Relaxed structures from a DFT study of these cases:
- H2 adsorbed on amorphous Al2O3 with 7.2 OH per nm², carrying the product of Mo(cht)(CO)3 → Mo(cht)(CO)2* + CO
- the reaction Mo(cht)(CO)2* + H2 → Mo(cht)(CO)2(H2) (which leaves the surface) on amorphous Al2O3 with 7.2 OH per nm², carrying the product of Mo(cht)(CO)3 → Mo(cht)(CO)2* + CO
- the reaction Mo(cht)(CO)2* + H2 → MoH(CO)2(cht·H)* on amorphous Al2O3 with 7.2 OH per nm², carrying the product of Mo(cht)(CO)3 → Mo(cht)(CO)2* + CO
- the reaction Mo(cht)(CO)2* + H2 → Mo(cht)(CO)(H2)* + CO on amorphous Al2O3 with 7.2 OH per nm², carrying the product of Mo(cht)(CO)3 → Mo(cht)(CO)2* + CO

They can include metastable forms and reference structures, such as a clean host or a free molecule. Learned potentials proposed many of the starting structures, and made any amorphous part.

A slab (Al36C9H24MoO63), relaxed in r2SCAN+rVV10 with the first 52 atoms held:
133
Lattice="10.3634 0 0 -0.0736 10.699 0 0 0 32.5" pbc="T T F"
H 0.559 4.656 6
H 9.607 0.713 6.198
H 5.632 10.403 6.731
O 0.467 5.129 6.828
O 9.748 10.666 6.761
H 9.216 6.821 7.071
O 5.081 10.394 7.52
H 5.85 3.325 7.611
H 1.074 0.032 7.696
O 8.667 6.339 7.703
O 9.895 2.857 7.856
O 7.309 9.059 7.923
O 7.394 1.112 8.008
O 5.21 2.731 8.013
O 2.407 3.369 8.13
Al 9.449 4.684 8.081
Al 1.776 5.05 8.104
O 2.843 6.349 8.106
Al 8.641 10.293 8.097
O 1.708 0.529 8.281
Al 1.059 2.227 8.485
Al 5.694 1.061 8.626
O 7.882 4.029 8.639
O 9.609 8.793 8.656
Al 8.473 2.212 8.85
Al 5.698 9.097 8.78
Al 8.071 7.672 8.858
O 3.776 9.044 9.201
Al 3.864 3.176 9.336
O 0.419 4.942 9.326
O 9.387 0.712 9.424
Al 3.141 7.388 9.432
O 4.031 1.361 9.509
O 6.329 7.542 9.528
Al 2.936 10.63 9.5
O 5.972 10.427 9.972
Al 6.879 4.149 10.114
O 0.801 2.328 10.245
O 5.134 4.168 10.174
Al 10.305 8.272 10.16
O 1.593 7.613 10.329
O 9.011 7.104 10.36
O 7.605 2.534 10.503
O 2.728 4.054 10.619
Al 0.226 0.58 10.739
O 4.096 6.629 10.674
Al 0.954 4.024 10.782
O 1.936 10.629 10.955
O 7.274 5.504 11.122
Al 5.875 6.843 11.183
O 9.971 9.604 11.252
Al 4.009 4.947 11.604
Al 5.905 10.109 11.642
Al 8.882 5.946 11.714
O 10.046 4.55 11.945
Al 8.026 1.812 12.08
Al 1.99 7.266 12.081
O 9.752 1.32 12.219
O 6.385 8.437 12.205
O 4.401 10.534 12.49
O 6.9 0.55 12.575
O 2.476 5.646 12.566
O 5.232 5.978 12.625
O 0.268 7.437 12.659
Al 2.57 10.388 12.679
O 4.52 3.561 12.759
Al 10.1 9.135 12.901
O 2.751 8.528 13.053
O 7.663 3.104 13.195
O 2.324 1.43 13.323
O 8.613 5.965 13.519
O 0.904 10.224 13.521
Al 0.44 1.206 13.695
Al 3.509 2.591 13.836
Al 6.028 3.347 13.763
Al 9.625 4.395 13.796
Al 7.068 8.464 13.896
Al 5.364 0.23 14.03
O 8.817 8.691 13.993
O 0.274 2.917 14.332
Al 2.271 5.346 14.307
Al 5.148 6.129 14.334
Al 9.958 7.024 14.431
O 5.092 1.909 14.496
O 0.553 5.5 14.523
H 1.205 3.263 14.655
O 2.621 3.727 14.808
O 6.626 9.98 14.78
O 6.029 4.692 14.906
O 3.496 6.559 14.882
O 6.483 7.14 14.878
Al 2.855 8.325 14.924
O 3.912 9.969 14.894
O 9.492 0.883 14.965
O 0.995 8.04 15.148
O 8.656 4.135 15.336
Al 7.588 5.615 15.39
Al 8.095 10.592 15.6
Al 9.148 2.503 15.767
O 8.934 6.799 15.926
H 3.931 10.026 15.866
H 0.82 8.386 16.032
O 7.647 1.52 16.316
H 8.666 7.641 16.347
H 2.214 1.315 16.593
H 6.839 1.829 16.728
O 2.987 8.64 16.688
H 2.129 0.59 16.753
O 8.58 9.425 16.804
O 10.117 2.702 17.231
O 7.183 5.35 17.315
H 1.5 5.805 17.271
H 3.04 7.902 17.296
H 0.303 1.989 17.559
H 8.325 9.57 17.716
H 2.27 3.709 17.988
C 8.101 4.888 17.957
C 1.187 5.502 18.264
H 10.277 7.183 18.286
C 1.713 4.26 18.742
Mo 9.631 4.219 18.781
C 0.226 6.329 18.879
C 8.368 2.972 19.651
C 1.459 3.607 19.922
H 1.867 2.607 20.024
C 9.838 6.102 20.061
O 7.59 2.316 20.199
H 9.002 6.775 20.214
C 9.919 4.959 20.877
C 0.859 4.228 21.16
H 1.58 4.911 21.632
H 9.162 4.884 21.65
H 0.659 3.435 21.88

A slab (Al36C9H22MoO63), relaxed in r2SCAN+rVV10 with the first 52 atoms held:
131
Lattice="10.3634 0 0 -0.0736 10.699 0 0 0 32.5" pbc="T T F"
H 0.559 4.656 6
H 9.607 0.713 6.198
H 5.632 10.403 6.731
O 0.467 5.129 6.828
O 9.748 10.666 6.761
H 9.216 6.821 7.071
O 5.081 10.394 7.52
H 5.85 3.325 7.611
H 1.074 0.032 7.696
O 8.667 6.339 7.703
O 9.895 2.857 7.856
O 7.309 9.059 7.923
O 7.394 1.112 8.008
O 5.21 2.731 8.013
O 2.407 3.369 8.13
Al 9.449 4.684 8.081
Al 1.776 5.05 8.104
O 2.843 6.349 8.106
Al 8.641 10.293 8.097
O 1.708 0.529 8.281
Al 1.059 2.227 8.485
Al 5.694 1.061 8.626
O 7.882 4.029 8.639
O 9.609 8.793 8.656
Al 8.473 2.212 8.85
Al 5.698 9.097 8.78
Al 8.071 7.672 8.858
O 3.776 9.044 9.201
Al 3.864 3.176 9.336
O 0.419 4.942 9.326
O 9.387 0.712 9.424
Al 3.141 7.388 9.432
O 4.031 1.361 9.509
O 6.329 7.542 9.528
Al 2.936 10.63 9.5
O 5.972 10.427 9.972
Al 6.879 4.149 10.114
O 0.801 2.328 10.245
O 5.134 4.168 10.174
Al 10.305 8.272 10.16
O 1.593 7.613 10.329
O 9.011 7.104 10.36
O 7.605 2.534 10.503
O 2.728 4.054 10.619
Al 0.226 0.58 10.739
O 4.096 6.629 10.674
Al 0.954 4.024 10.782
O 1.936 10.629 10.955
O 7.274 5.504 11.122
Al 5.875 6.843 11.183
O 9.971 9.604 11.252
Al 4.009 4.947 11.604
Al 5.907 10.111 11.644
Al 8.881 5.946 11.714
O 10.046 4.551 11.946
Al 8.027 1.812 12.079
Al 1.99 7.268 12.082
O 9.754 1.321 12.217
O 6.385 8.435 12.204
O 4.402 10.531 12.495
O 6.907 0.549 12.573
O 2.474 5.646 12.563
O 5.233 5.976 12.624
O 0.268 7.442 12.665
Al 2.569 10.386 12.681
O 4.521 3.56 12.759
Al 10.095 9.138 12.901
O 2.754 8.526 13.055
O 7.666 3.103 13.197
O 2.323 1.43 13.323
O 8.614 5.967 13.518
O 0.904 10.223 13.518
Al 0.44 1.206 13.692
Al 3.507 2.591 13.836
Al 6.03 3.343 13.763
Al 9.626 4.396 13.797
Al 7.064 8.461 13.894
Al 5.348 0.226 14.04
O 8.812 8.7 13.996
O 0.271 2.916 14.333
Al 2.271 5.345 14.304
Al 5.149 6.124 14.333
Al 9.962 7.026 14.434
O 5.09 1.909 14.497
O 0.553 5.501 14.524
H 1.205 3.261 14.658
O 2.616 3.727 14.804
O 6.611 9.974 14.778
O 6.032 4.689 14.906
O 3.498 6.553 14.878
O 6.482 7.137 14.878
Al 2.857 8.319 14.926
O 3.883 9.988 14.903
O 9.492 0.876 14.96
O 0.999 8.041 15.155
O 8.661 4.137 15.338
Al 7.589 5.615 15.392
Al 8.09 10.585 15.586
Al 9.146 2.499 15.758
O 8.935 6.802 15.926
H 3.897 10.037 15.876
H 0.838 8.358 16.052
O 7.64 1.518 16.298
H 8.665 7.646 16.344
H 6.827 1.829 16.698
O 3.011 8.606 16.691
O 8.565 9.428 16.804
O 10.12 2.671 17.225
O 7.184 5.351 17.315
H 1.513 5.765 17.279
H 3.12 7.859 17.279
H 0.168 1.897 17.614
H 8.246 9.546 17.699
H 2.252 3.656 17.994
C 8.099 4.879 17.955
C 1.191 5.463 18.269
H 10.299 7.158 18.29
C 1.703 4.215 18.748
Mo 9.623 4.196 18.778
C 0.237 6.3 18.882
C 8.351 2.955 19.641
C 1.44 3.566 19.928
H 1.837 2.563 20.032
C 9.839 6.076 20.059
O 7.569 2.301 20.186
H 9.009 6.758 20.21
C 9.909 4.933 20.876
C 0.844 4.196 21.164
H 1.569 4.875 21.634
H 9.148 4.863 21.645
H 0.639 3.406 21.887

A slab (Al36C9H22MoO63), relaxed in r2SCAN+rVV10 with the first 52 atoms held:
131
Lattice="10.3634 0 0 -0.0736 10.699 0 0 0 32.5" pbc="T T F"
H 0.559 4.656 6
H 9.607 0.713 6.198
H 5.632 10.403 6.731
O 0.467 5.129 6.828
O 9.748 10.666 6.761
H 9.216 6.821 7.071
O 5.081 10.394 7.52
H 5.85 3.325 7.611
H 1.074 0.032 7.696
O 8.667 6.339 7.703
O 9.895 2.857 7.856
O 7.309 9.059 7.923
O 7.394 1.112 8.008
O 5.21 2.731 8.013
O 2.407 3.369 8.13
Al 9.449 4.684 8.081
Al 1.776 5.05 8.104
O 2.843 6.349 8.106
Al 8.641 10.293 8.097
O 1.708 0.529 8.281
Al 1.059 2.227 8.485
Al 5.694 1.061 8.626
O 7.882 4.029 8.639
O 9.609 8.793 8.656
Al 8.473 2.212 8.85
Al 5.698 9.097 8.78
Al 8.071 7.672 8.858
O 3.776 9.044 9.201
Al 3.864 3.176 9.336
O 0.419 4.942 9.326
O 9.387 0.712 9.424
Al 3.141 7.388 9.432
O 4.031 1.361 9.509
O 6.329 7.542 9.528
Al 2.936 10.63 9.5
O 5.972 10.427 9.972
Al 6.879 4.149 10.114
O 0.801 2.328 10.245
O 5.134 4.168 10.174
Al 10.305 8.272 10.16
O 1.593 7.613 10.329
O 9.011 7.104 10.36
O 7.605 2.534 10.503
O 2.728 4.054 10.619
Al 0.226 0.58 10.739
O 4.096 6.629 10.674
Al 0.954 4.024 10.782
O 1.936 10.629 10.955
O 7.274 5.504 11.122
Al 5.875 6.843 11.183
O 9.971 9.604 11.252
Al 4.009 4.947 11.604
Al 5.897 10.109 11.643
Al 8.883 5.946 11.717
O 10.049 4.549 11.95
Al 8.017 1.809 12.081
Al 1.991 7.265 12.08
O 9.748 1.328 12.207
O 6.38 8.44 12.209
O 4.397 10.534 12.498
O 6.897 0.543 12.578
O 2.475 5.645 12.567
O 5.231 5.979 12.623
O 0.267 7.428 12.654
Al 2.566 10.389 12.682
O 4.51 3.568 12.765
Al 10.101 9.127 12.899
O 2.745 8.529 13.057
O 7.645 3.104 13.185
O 2.315 1.431 13.322
O 8.612 5.953 13.525
O 0.894 10.227 13.523
Al 0.421 1.209 13.684
Al 3.506 2.585 13.833
Al 6.021 3.346 13.768
Al 9.635 4.389 13.798
Al 7.07 8.476 13.899
Al 5.369 0.23 14.039
O 8.82 8.663 13.981
O 0.287 2.914 14.344
Al 2.272 5.349 14.307
Al 5.149 6.136 14.331
Al 9.953 7.026 14.432
O 5.085 1.909 14.49
O 0.555 5.502 14.532
H 1.241 3.264 14.631
O 2.607 3.721 14.811
O 6.641 9.991 14.799
O 9.442 0.903 14.922
O 6.027 4.699 14.902
O 3.496 6.556 14.881
O 6.486 7.145 14.872
Al 2.855 8.324 14.93
O 3.914 9.972 14.903
O 0.989 8.044 15.148
O 8.654 4.121 15.321
Al 7.594 5.613 15.361
Al 8.097 10.606 15.641
Al 9.164 2.502 15.782
O 8.935 6.785 15.931
H 3.936 10.024 15.876
H 0.783 8.46 15.995
O 7.706 1.518 16.419
H 8.672 7.622 16.365
O 3.005 8.627 16.688
O 8.601 9.403 16.793
H 7.086 1.737 17.117
H 0.78 2.731 17.074
O 10.201 2.629 17.229
O 7.192 5.328 17.305
H 3.006 7.891 17.299
H 0.628 6.449 17.548
H 8.746 9.661 17.704
H 2.164 4.7 17.876
C 8.074 4.764 17.904
C 0.568 5.932 18.501
C 1.435 4.852 18.669
Mo 9.531 4.009 18.809
H 9.129 6.946 18.975
C 8.122 2.756 19.333
C 9.824 6.199 19.342
H 2.178 3.054 19.542
O 7.232 2.047 19.575
C 1.445 3.839 19.692
C 0.567 3.66 20.765
C 9.841 5.965 20.838
C 9.822 4.471 21.072
H 0.655 2.706 21.277
H 8.933 6.393 21.26
H 0.332 6.452 21.327
H 9.147 4.096 21.831

A slab (Al36C9H24MoO63), relaxed in r2SCAN+rVV10 with the first 52 atoms held:
133
Lattice="10.3634 0 0 -0.0736 10.699 0 0 0 32.5" pbc="T T F"
H 0.559 4.656 6
H 9.607 0.713 6.198
H 5.632 10.403 6.731
O 0.467 5.129 6.828
O 9.748 10.666 6.761
H 9.216 6.821 7.071
O 5.081 10.394 7.52
H 5.85 3.325 7.611
H 1.074 0.032 7.696
O 8.667 6.339 7.703
O 9.895 2.857 7.856
O 7.309 9.059 7.923
O 7.394 1.112 8.008
O 5.21 2.731 8.013
O 2.407 3.369 8.13
Al 9.449 4.684 8.081
Al 1.776 5.05 8.104
O 2.843 6.349 8.106
Al 8.641 10.293 8.097
O 1.708 0.529 8.281
Al 1.059 2.227 8.485
Al 5.694 1.061 8.626
O 7.882 4.029 8.639
O 9.609 8.793 8.656
Al 8.473 2.212 8.85
Al 5.698 9.097 8.78
Al 8.071 7.672 8.858
O 3.776 9.044 9.201
Al 3.864 3.176 9.336
O 0.419 4.942 9.326
O 9.387 0.712 9.424
Al 3.141 7.388 9.432
O 4.031 1.361 9.509
O 6.329 7.542 9.528
Al 2.936 10.63 9.5
O 5.972 10.427 9.972
Al 6.879 4.149 10.114
O 0.801 2.328 10.245
O 5.134 4.168 10.174
Al 10.305 8.272 10.16
O 1.593 7.613 10.329
O 9.011 7.104 10.36
O 7.605 2.534 10.503
O 2.728 4.054 10.619
Al 0.226 0.58 10.739
O 4.096 6.629 10.674
Al 0.954 4.024 10.782
O 1.936 10.629 10.955
O 7.274 5.504 11.122
Al 5.875 6.843 11.183
O 9.971 9.604 11.252
Al 4.009 4.947 11.604
Al 5.904 10.11 11.644
Al 8.881 5.945 11.715
O 10.047 4.552 11.946
Al 8.025 1.812 12.08
Al 1.991 7.269 12.082
O 9.752 1.322 12.216
O 6.385 8.436 12.205
O 4.4 10.532 12.495
O 6.903 0.549 12.574
O 2.474 5.647 12.563
O 5.234 5.975 12.622
O 0.272 7.445 12.668
Al 2.567 10.386 12.681
O 4.519 3.561 12.761
Al 10.095 9.139 12.901
O 2.755 8.527 13.057
O 7.662 3.102 13.196
O 2.322 1.43 13.322
O 8.617 5.97 13.518
O 0.902 10.225 13.52
Al 0.438 1.209 13.691
Al 3.507 2.59 13.837
Al 6.028 3.344 13.764
Al 9.631 4.401 13.798
Al 7.067 8.463 13.895
Al 5.352 0.228 14.037
O 8.815 8.697 13.996
O 0.274 2.918 14.333
Al 2.273 5.344 14.304
Al 5.153 6.123 14.331
Al 9.966 7.03 14.436
O 5.089 1.909 14.497
O 0.556 5.505 14.526
H 1.21 3.262 14.657
O 2.615 3.725 14.805
O 6.614 9.976 14.78
O 6.034 4.689 14.906
O 3.502 6.549 14.875
O 6.484 7.138 14.877
Al 2.865 8.316 14.927
O 3.89 9.984 14.906
O 9.487 0.882 14.959
O 1.008 8.044 15.162
O 8.661 4.14 15.335
Al 7.591 5.618 15.391
Al 8.086 10.594 15.593
Al 9.147 2.505 15.76
O 8.938 6.804 15.927
H 3.923 10.02 15.879
H 0.847 8.347 16.064
O 7.641 1.525 16.305
H 8.667 7.645 16.349
H 0.981 0.136 16.669
H 6.835 1.835 16.72
O 3.043 8.577 16.697
O 8.565 9.43 16.801
H 1.526 10.628 17.035
O 10.117 2.69 17.226
O 7.187 5.354 17.313
H 1.537 5.762 17.315
H 3.209 7.819 17.258
H 0.291 1.969 17.558
H 8.334 9.589 17.717
H 2.262 3.65 18.034
C 8.104 4.884 17.953
C 1.201 5.458 18.299
H -0.047 7.158 18.309
C 1.703 4.208 18.782
Mo 9.621 4.198 18.783
C 0.243 6.297 18.903
C 8.338 2.96 19.633
C 1.425 3.557 19.957
H 1.817 2.551 20.063
C 9.832 6.075 20.071
O 7.549 2.306 20.17
H 9.004 6.76 20.215
C 9.887 4.929 20.886
C 0.815 4.184 21.188
H 9.118 4.863 21.648
H 1.536 4.859 21.668
H 0.597 3.393 21.905

A slab (Al36C9H24MoO63), relaxed in r2SCAN+rVV10 with the first 52 atoms held:
133
Lattice="10.3634 0 0 -0.0736 10.699 0 0 0 32.5" pbc="T T F"
H 0.559 4.656 6
H 9.607 0.713 6.198
H 5.632 10.403 6.731
O 0.467 5.129 6.828
O 9.748 10.666 6.761
H 9.216 6.821 7.071
O 5.081 10.394 7.52
H 5.85 3.325 7.611
H 1.074 0.032 7.696
O 8.667 6.339 7.703
O 9.895 2.857 7.856
O 7.309 9.059 7.923
O 7.394 1.112 8.008
O 5.21 2.731 8.013
O 2.407 3.369 8.13
Al 9.449 4.684 8.081
Al 1.776 5.05 8.104
O 2.843 6.349 8.106
Al 8.641 10.293 8.097
O 1.708 0.529 8.281
Al 1.059 2.227 8.485
Al 5.694 1.061 8.626
O 7.882 4.029 8.639
O 9.609 8.793 8.656
Al 8.473 2.212 8.85
Al 5.698 9.097 8.78
Al 8.071 7.672 8.858
O 3.776 9.044 9.201
Al 3.864 3.176 9.336
O 0.419 4.942 9.326
O 9.387 0.712 9.424
Al 3.141 7.388 9.432
O 4.031 1.361 9.509
O 6.329 7.542 9.528
Al 2.936 10.63 9.5
O 5.972 10.427 9.972
Al 6.879 4.149 10.114
O 0.801 2.328 10.245
O 5.134 4.168 10.174
Al 10.305 8.272 10.16
O 1.593 7.613 10.329
O 9.011 7.104 10.36
O 7.605 2.534 10.503
O 2.728 4.054 10.619
Al 0.226 0.58 10.739
O 4.096 6.629 10.674
Al 0.954 4.024 10.782
O 1.936 10.629 10.955
O 7.274 5.504 11.122
Al 5.875 6.843 11.183
O 9.971 9.604 11.252
Al 4.009 4.947 11.604
Al 5.907 10.111 11.644
Al 8.881 5.946 11.715
O 10.046 4.552 11.947
Al 8.027 1.812 12.079
Al 1.989 7.268 12.082
O 9.754 1.322 12.217
O 6.384 8.435 12.203
O 4.402 10.532 12.495
O 6.908 0.548 12.573
O 2.474 5.646 12.563
O 5.234 5.975 12.623
O 0.268 7.443 12.666
Al 2.568 10.386 12.681
O 4.521 3.56 12.76
Al 10.094 9.14 12.901
O 2.754 8.526 13.054
O 7.666 3.102 13.197
O 2.322 1.43 13.323
O 8.614 5.967 13.52
O 0.903 10.223 13.518
Al 0.439 1.206 13.693
Al 3.507 2.592 13.836
Al 6.03 3.342 13.763
Al 9.63 4.396 13.798
Al 7.064 8.462 13.893
Al 5.345 0.226 14.041
O 8.811 8.7 13.996
O 0.272 2.915 14.335
Al 2.272 5.346 14.305
Al 5.152 6.122 14.332
Al 9.965 7.028 14.435
O 5.09 1.91 14.497
O 0.555 5.501 14.524
H 1.207 3.26 14.659
O 2.616 3.727 14.804
O 6.608 9.972 14.777
O 6.035 4.689 14.905
O 3.502 6.553 14.875
O 6.483 7.137 14.878
Al 2.858 8.318 14.923
O 3.878 9.99 14.901
O 9.489 0.875 14.959
O 1.004 8.042 15.156
O 8.663 4.137 15.338
Al 7.594 5.617 15.387
Al 8.087 10.585 15.585
Al 9.142 2.498 15.756
O 8.939 6.804 15.927
H 3.887 10.03 15.875
H 0.864 8.314 16.072
O 7.634 1.519 16.292
H 8.669 7.648 16.344
H 6.819 1.831 16.689
O 3.007 8.592 16.692
O 8.556 9.429 16.806
O 10.109 2.666 17.229
O 7.185 5.356 17.311
H 1.535 5.733 17.311
H 3.246 7.854 17.253
H 0.158 1.891 17.615
H 8.231 9.546 17.699
H 2.242 3.615 18.025
C 8.096 4.879 17.955
H 4.713 6.114 18.092
C 1.197 5.431 18.296
H -0.037 7.141 18.309
H 4.049 6.035 18.422
C 1.691 4.176 18.775
Mo 9.609 4.184 18.784
C 0.247 6.277 18.901
C 8.323 2.95 19.634
C 1.411 3.527 19.951
H 1.794 2.518 20.056
C 9.837 6.06 20.071
O 7.531 2.301 20.172
H 9.01 6.747 20.213
C 9.887 4.913 20.885
C 0.811 4.162 21.183
H 9.118 4.848 21.646
H 1.539 4.834 21.657
H 0.592 3.374 21.904

A slab (Al36C8H24MoO62), relaxed in r2SCAN+rVV10 with the first 52 atoms held:
131
Lattice="10.3634 0 0 -0.0736 10.699 0 0 0 32.5" pbc="T T F"
H 0.559 4.656 6
H 9.607 0.713 6.198
H 5.632 10.403 6.731
O 0.467 5.129 6.828
O 9.748 10.666 6.761
H 9.216 6.821 7.071
O 5.081 10.394 7.52
H 5.85 3.325 7.611
H 1.074 0.032 7.696
O 8.667 6.339 7.703
O 9.895 2.857 7.856
O 7.309 9.059 7.923
O 7.394 1.112 8.008
O 5.21 2.731 8.013
O 2.407 3.369 8.13
Al 9.449 4.684 8.081
Al 1.776 5.05 8.104
O 2.843 6.349 8.106
Al 8.641 10.293 8.097
O 1.708 0.529 8.281
Al 1.059 2.227 8.485
Al 5.694 1.061 8.626
O 7.882 4.029 8.639
O 9.609 8.793 8.656
Al 8.473 2.212 8.85
Al 5.698 9.097 8.78
Al 8.071 7.672 8.858
O 3.776 9.044 9.201
Al 3.864 3.176 9.336
O 0.419 4.942 9.326
O 9.387 0.712 9.424
Al 3.141 7.388 9.432
O 4.031 1.361 9.509
O 6.329 7.542 9.528
Al 2.936 10.63 9.5
O 5.972 10.427 9.972
Al 6.879 4.149 10.114
O 0.801 2.328 10.245
O 5.134 4.168 10.174
Al 10.305 8.272 10.16
O 1.593 7.613 10.329
O 9.011 7.104 10.36
O 7.605 2.534 10.503
O 2.728 4.054 10.619
Al 0.226 0.58 10.739
O 4.096 6.629 10.674
Al 0.954 4.024 10.782
O 1.936 10.629 10.955
O 7.274 5.504 11.122
Al 5.875 6.843 11.183
O 9.971 9.604 11.252
Al 4.009 4.947 11.604
Al 5.902 10.109 11.643
Al 8.883 5.945 11.714
O 10.046 4.546 11.946
Al 8.023 1.812 12.079
Al 1.991 7.267 12.081
O 9.751 1.324 12.217
O 6.38 8.437 12.209
O 4.399 10.537 12.494
O 6.898 0.551 12.576
O 2.476 5.645 12.565
O 5.233 5.973 12.625
O 0.271 7.436 12.657
Al 2.567 10.388 12.681
O 4.515 3.559 12.761
Al 10.1 9.132 12.9
O 2.752 8.529 13.054
O 7.658 3.108 13.188
O 2.322 1.431 13.331
O 8.615 5.965 13.513
O 0.9 10.226 13.519
Al 0.432 1.208 13.694
Al 3.51 2.59 13.84
Al 6.027 3.355 13.758
Al 9.62 4.397 13.797
Al 7.068 8.463 13.9
Al 5.362 0.23 14.033
O 8.816 8.68 13.985
O 0.276 2.918 14.346
Al 2.269 5.349 14.306
Al 5.148 6.13 14.334
Al 9.951 7.024 14.429
O 5.098 1.913 14.502
O 0.551 5.5 14.524
H 1.219 3.269 14.644
O 2.614 3.726 14.811
O 6.628 9.984 14.784
O 6.022 4.69 14.911
O 3.495 6.557 14.877
O 6.481 7.139 14.883
Al 2.854 8.324 14.926
O 3.905 9.981 14.9
O 9.484 0.89 14.961
O 0.993 8.039 15.148
O 8.648 4.131 15.328
Al 7.58 5.609 15.418
Al 8.09 10.606 15.61
Al 9.155 2.508 15.775
O 8.93 6.797 15.926
H 3.926 10.023 15.873
H 0.812 8.396 16.026
O 7.651 1.535 16.346
H 8.662 7.635 16.355
H 6.785 1.872 16.58
O 3.005 8.626 16.686
O 8.565 9.423 16.795
H 1.324 5.861 17.184
H 0.676 2.42 17.259
O 10.105 2.637 17.27
O 7.193 5.328 17.321
H 3.031 7.884 17.29
H 8.631 9.677 17.715
H 2.323 3.857 17.926
C 8.108 4.856 17.972
C 1.07 5.54 18.187
H 10.08 7.16 18.275
C 1.722 4.366 18.678
Mo 9.668 4.222 18.755
C 0.107 6.338 18.865
H 8.359 2.969 19.122
H 8.943 2.818 19.727
C 1.531 3.702 19.865
H 2.008 2.733 19.956
C 9.788 6.083 20.075
H 8.92 6.712 20.248
C 9.909 4.916 20.859
C 0.889 4.252 21.117
H 1.569 4.959 21.614
H 9.175 4.817 21.652
H 0.74 3.424 21.811

A slab (Al36C9H22MoO63), relaxed in r2SCAN+rVV10 with the first 52 atoms held:
131
Lattice="10.3634 0 0 -0.0736 10.699 0 0 0 32.5" pbc="T T F"
H 0.559 4.656 6
H 9.607 0.713 6.198
H 5.632 10.403 6.731
O 0.467 5.129 6.828
O 9.748 10.666 6.761
H 9.216 6.821 7.071
O 5.081 10.394 7.52
H 5.85 3.325 7.611
H 1.074 0.032 7.696
O 8.667 6.339 7.703
O 9.895 2.857 7.856
O 7.309 9.059 7.923
O 7.394 1.112 8.008
O 5.21 2.731 8.013
O 2.407 3.369 8.13
Al 9.449 4.684 8.081
Al 1.776 5.05 8.104
O 2.843 6.349 8.106
Al 8.641 10.293 8.097
O 1.708 0.529 8.281
Al 1.059 2.227 8.485
Al 5.694 1.061 8.626
O 7.882 4.029 8.639
O 9.609 8.793 8.656
Al 8.473 2.212 8.85
Al 5.698 9.097 8.78
Al 8.071 7.672 8.858
O 3.776 9.044 9.201
Al 3.864 3.176 9.336
O 0.419 4.942 9.326
O 9.387 0.712 9.424
Al 3.141 7.388 9.432
O 4.031 1.361 9.509
O 6.329 7.542 9.528
Al 2.936 10.63 9.5
O 5.972 10.427 9.972
Al 6.879 4.149 10.114
O 0.801 2.328 10.245
O 5.134 4.168 10.174
Al 10.305 8.272 10.16
O 1.593 7.613 10.329
O 9.011 7.104 10.36
O 7.605 2.534 10.503
O 2.728 4.054 10.619
Al 0.226 0.58 10.739
O 4.096 6.629 10.674
Al 0.954 4.024 10.782
O 1.936 10.629 10.955
O 7.274 5.504 11.122
Al 5.875 6.843 11.183
O 9.971 9.604 11.252
Al 4.009 4.947 11.604
Al 5.897 10.109 11.643
Al 8.883 5.946 11.717
O 10.049 4.549 11.949
Al 8.017 1.81 12.081
Al 1.992 7.266 12.08
O 9.748 1.327 12.208
O 6.381 8.44 12.21
O 4.398 10.535 12.498
O 6.896 0.545 12.578
O 2.476 5.645 12.567
O 5.231 5.979 12.623
O 0.269 7.429 12.654
Al 2.566 10.389 12.682
O 4.51 3.567 12.765
Al 10.101 9.128 12.899
O 2.747 8.529 13.057
O 7.646 3.105 13.184
O 2.316 1.431 13.323
O 8.613 5.955 13.523
O 0.895 10.227 13.522
Al 0.423 1.208 13.685
Al 3.507 2.586 13.835
Al 6.022 3.347 13.768
Al 9.633 4.391 13.797
Al 7.071 8.476 13.9
Al 5.37 0.231 14.038
O 8.82 8.663 13.981
O 0.286 2.915 14.343
Al 2.272 5.349 14.308
Al 5.151 6.136 14.331
Al 9.953 7.026 14.432
O 5.087 1.91 14.492
O 0.555 5.502 14.531
H 1.24 3.265 14.63
O 2.608 3.721 14.812
O 6.642 9.992 14.799
O 9.448 0.902 14.927
O 6.027 4.698 14.904
O 3.497 6.556 14.881
O 6.486 7.145 14.874
Al 2.856 8.324 14.929
O 3.915 9.972 14.902
O 0.992 8.044 15.147
O 8.654 4.122 15.321
Al 7.593 5.612 15.371
Al 8.098 10.607 15.641
Al 9.17 2.505 15.782
O 8.936 6.786 15.932
H 3.937 10.019 15.875
H 0.795 8.442 16.004
O 7.71 1.523 16.416
H 8.672 7.624 16.365
O 3.003 8.626 16.688
O 8.593 9.404 16.796
H 7.057 1.762 17.075
H 0.788 2.737 17.068
O 10.21 2.635 17.226
O 7.194 5.326 17.307
H 3.04 7.887 17.294
H 0.651 6.439 17.517
H 8.753 9.664 17.703
H 2.179 4.689 17.876
C 8.077 4.763 17.908
C 0.584 5.935 18.476
C 1.448 4.855 18.664
Mo 9.544 4.02 18.805
H 9.145 6.958 18.926
C 9.837 6.215 19.308
C 8.168 2.747 19.378
H 2.177 3.065 19.563
O 7.31 2.025 19.68
C 1.449 3.857 19.7
C 0.567 3.698 20.773
C 9.847 6.007 20.808
C 9.825 4.518 21.068
H 8.936 6.442 21.218
H 0.648 2.751 21.298
H 0.335 6.502 21.294
H 9.149 4.156 21.834
